Relaxed surfaces of ZnPd3 (Pm-3m)

Miller indices refer to the conventional cell with roughly a = 3.9 Å. A slab's termination, or an adsorbate's site, needn't be the most stable one. Unless it was free, the lattice is the bulk crystal's, which may come from another functional.

A (111) slab (21 Pd and 7 Zn atoms), relaxed in r2SCAN:
28
Lattice="5.4762 0 0 2.7381 4.7425 0 0 0 27.6939" pbc="T T F"
Pd 1.383 0.798 7.143
Pd 4.093 0.798 7.143
Pd 2.738 3.146 7.143
Zn 5.476 3.162 7.222
Zn 2.738 1.581 9.356
Pd 5.476 1.577 9.38
Pd 4.104 3.954 9.38
Pd 6.849 3.954 9.38
Zn 0 0 11.626
Pd 4.108 2.372 11.608
Pd 6.844 2.372 11.608
Pd 5.476 4.741 11.608
Pd 1.369 0.79 13.847
Pd 4.107 0.79 13.847
Pd 2.738 3.162 13.847
Zn 5.476 3.162 13.847
Zn 2.738 1.581 16.068
Pd 5.476 1.582 16.086
Pd 4.108 3.951 16.086
Pd 6.844 3.951 16.086
Zn 0 0 18.338
Pd 2.738 0.004 18.314
Pd 1.372 2.369 18.314
Pd 4.104 2.369 18.314
Zn 5.476 3.162 20.471
Pd 1.355 0.783 20.551
Pd 4.121 0.783 20.551
Pd 2.738 3.177 20.551

A (100) slab (12 Pd and 4 Zn atoms), relaxed in r2SCAN with the first 8 atoms held:
16
Lattice="3.8722 0 0 0 3.8722 0 0 0 27.8329" pbc="T T F"
Zn 0 0 11.012
Pd 1.936 1.936 11.012
Pd 1.936 0 12.948
Pd 0 1.936 12.948
Zn 0 0 14.884
Pd 1.936 1.936 14.884
Pd 1.936 0 16.821
Pd 0 1.936 16.821
Pd 1.936 1.936 7.079
Zn 0 0 7.257
Pd 1.936 0 9.066
Pd 0 1.936 9.066
Zn 0 0 18.773
Pd 1.936 1.936 18.752
Pd 1.936 0 20.647
Pd 0 1.936 20.647

A (221) slab (48 Pd and 16 Zn atoms), relaxed in r2SCAN:
64
Lattice="5.4762 0 0 0 16.4286 0 0 0 24.606" pbc="T T F"
Pd 0 15.413 7.278
Zn 2.738 15.382 7.342
Pd 1.354 13.155 7.811
Pd 4.123 13.155 7.811
Pd 1.405 4.961 7.872
Pd 4.072 4.961 7.872
Pd 2.738 10.908 8.436
Pd 0 2.709 8.456
Zn 2.738 2.759 8.521
Zn 0 10.932 8.522
Pd 1.386 0.493 9.004
Pd 4.09 0.493 9.004
Pd 1.378 8.684 9.053
Pd 4.098 8.684 9.053
Pd 0 6.412 9.685
Zn 2.738 6.397 9.671
Zn 0 14.575 9.723
Pd 2.738 14.575 9.752
Pd 1.359 4.125 10.408
Pd 4.117 4.125 10.408
Pd 1.374 12.28 10.394
Pd 4.103 12.28 10.394
Zn 0 1.828 11.005
Pd 2.738 1.824 11.018
Pd 0 10.009 11.05
Zn 2.738 10.017 10.987
Pd 1.376 7.733 11.631
Pd 4.1 7.733 11.631
Pd 1.368 15.985 11.64
Pd 4.108 15.985 11.64
Zn 0 5.482 12.302
Pd 2.738 5.47 12.335
Pd 0 13.697 12.271
Zn 2.738 13.685 12.304
Pd 1.37 3.182 12.966
Pd 4.106 3.182 12.966
Pd 1.362 11.434 12.975
Pd 4.114 11.434 12.975
Pd 0 0.914 13.588
Zn 2.738 0.91 13.601
Zn 0 9.15 13.619
Pd 2.738 9.158 13.556
Pd 1.365 6.887 14.212
Pd 4.112 6.887 14.212
Pd 1.379 15.042 14.198
Pd 4.097 15.042 14.198
Pd 0 4.592 14.854
Zn 2.738 4.591 14.883
Zn 0 12.77 14.935
Pd 2.738 12.755 14.921
Pd 1.352 2.245 15.602
Pd 4.124 2.245 15.602
Pd 1.36 10.482 15.553
Pd 4.116 10.482 15.553
Pd 2.738 0.029 16.15
Zn 2.738 8.235 16.084
Zn 0 16.408 16.085
Pd 0 8.259 16.17
Pd 1.333 14.206 16.734
Pd 4.143 14.206 16.734
Pd 1.384 6.012 16.795
Pd 4.092 6.012 16.795
Zn 0 3.785 17.264
Pd 2.738 3.754 17.328

A (211) slab (42 Pd and 14 Zn atoms), relaxed in r2SCAN:
56
Lattice="5.4762 0 0 0 13.4139 0 0 0 25.3459" pbc="T T F"
Pd 0 11.087 7.286
Zn 2.738 11.307 7.393
Pd 1.367 0.028 7.977
Pd 4.11 0.028 7.977
Pd 1.381 6.842 8.061
Pd 4.096 6.842 8.061
Pd 2.738 2.228 8.646
Pd 2.738 9.076 8.621
Zn 0 2.235 8.741
Zn 0 8.973 8.781
Pd 1.354 4.457 9.373
Pd 4.122 4.457 9.373
Pd 1.362 11.212 9.627
Pd 4.114 11.212 9.627
Pd 0 0.035 10.342
Zn 2.738 0.034 10.304
Pd 0 6.642 10.342
Zn 2.738 6.723 10.298
Pd 1.379 2.271 11.035
Pd 4.097 2.271 11.035
Pd 1.372 8.928 11.11
Pd 4.104 8.928 11.11
Zn 0 4.464 11.829
Pd 2.738 4.512 11.808
Zn 0 11.154 11.962
Pd 2.738 11.154 11.965
Pd 1.369 0 12.673
Pd 4.107 0 12.673
Pd 1.369 6.707 12.673
Pd 4.107 6.707 12.673
Pd 0 2.26 13.381
Zn 2.738 2.26 13.384
Pd 0 8.902 13.538
Zn 2.738 8.95 13.516
Pd 1.366 4.486 14.236
Pd 4.11 4.486 14.236
Pd 1.359 11.143 14.311
Pd 4.117 11.143 14.311
Zn 0 6.691 15.048
Pd 2.738 6.771 15.004
Zn 0 13.38 15.042
Pd 2.738 13.379 15.004
Pd 1.376 2.202 15.719
Pd 4.1 2.202 15.719
Pd 1.384 8.957 15.973
Pd 4.092 8.957 15.973
Zn 2.738 4.44 16.565
Zn 2.738 11.179 16.605
Pd 0 4.338 16.724
Pd 0 11.186 16.7
Pd 1.357 6.571 17.284
Pd 4.119 6.571 17.284
Pd 1.371 13.386 17.369
Pd 4.105 13.386 17.369
Zn 0 2.107 17.953
Pd 2.738 2.327 18.06
